Relaxed crystal structures

Ca3LaPd4 (P4/mmm), relaxed in r2SCAN:
{"group": "P4/mmm", "cell": {"a": 3.565, "c": 14.109}, "sites": [["Ca", "1a", 0, 0, 0], ["Ca", "2g", 0, 0, 0.243], ["La", "1b", 0, 0, 0.5], ["Pd", "2h", 0.5, 0.5, 0.1223], ["Pd", "2h", 0.5, 0.5, 0.3721]]}

Ca3LaPd4 (Amm2), relaxed in r2SCAN:
{"group": "Amm2", "cell": {"a": 8.874, "b": 3.944, "c": 10.906}, "sites": [["La", "2a", 0, 0, 0.138], ["Ca", "2b", 0.5, 0, 0.1421], ["Ca", "4c", 0.2597, 0, 0.8614], ["Pd", "2a", 0, 0, 0.4109], ["Pd", "2b", 0.5, 0, 0.4299], ["Pd", "4c", 0.2446, 0, 0.5788]]}

Ca2DyPd3 (Cmmm), relaxed in r2SCAN:
{"group": "Cmmm", "cell": {"a": 4.946, "b": 14.828, "c": 7.038}, "sites": [["Ca", "2a", 0, 0, 0], ["Ca", "2d", 0, 0, 0.5], ["Ca", "4i", 0, 0.3336, 0], ["Dy", "4j", 0, 0.3367, 0.5], ["Pd", "4l", 0, 0.5, 0.2598], ["Pd", "8n", 0, 0.1736, 0.2723]]}

Li2Pd5Si (Pbam), relaxed in r2SCAN:
{"group": "Pbam", "cell": {"a": 5.29, "b": 10.1, "c": 4.041}, "sites": [["Li", "4g", 0.151, 0.1373, 0], ["Pd", "2b", 0, 0, 0.5], ["Pd", "4g", 0.1707, 0.394, 0], ["Pd", "4h", 0.1173, 0.7291, 0.5], ["Si", "2d", 0, 0.5, 0.5]]}

Li2Pd5Si (Cmcm), relaxed in r2SCAN:
{"group": "Cmcm", "cell": {"a": 4.122, "b": 9.077, "c": 11.87}, "sites": [["Pd", "4c", 0, 0.9972, 0.25], ["Pd", "8f", 0, 0.7028, 0.1383], ["Pd", "8f", 0, 0.4078, 0.0926], ["Li", "8f", 0, 0.1221, 0.0374], ["Si", "4c", 0, 0.2558, 0.25]]}

Li2Pd5Si (Cmcm), relaxed in r2SCAN:
{"group": "Cmcm", "cell": {"a": 2.821, "b": 9.636, "c": 16.492}, "sites": [["Pd", "4c", 0, 1.0322, 0.25], ["Pd", "8f", 0, 0.739, 0.145], ["Li", "8f", 0, 0.4724, 0.1095], ["Pd", "8f", 0, 0.1346, 0.0105], ["Si", "4c", 0, 0.325, 0.25]]}

Pd5Ga2Si (Pbam), relaxed in r2SCAN:
{"group": "Pbam", "cell": {"a": 5.544, "b": 10.412, "c": 4.01}, "sites": [["Ga", "4g", 0.1198, 0.1537, 0], ["Pd", "2b", 0, 0, 0.5], ["Pd", "4g", 0.1764, 0.4042, 0], ["Pd", "4h", 0.1163, 0.719, 0.5], ["Si", "2d", 0, 0.5, 0.5]]}
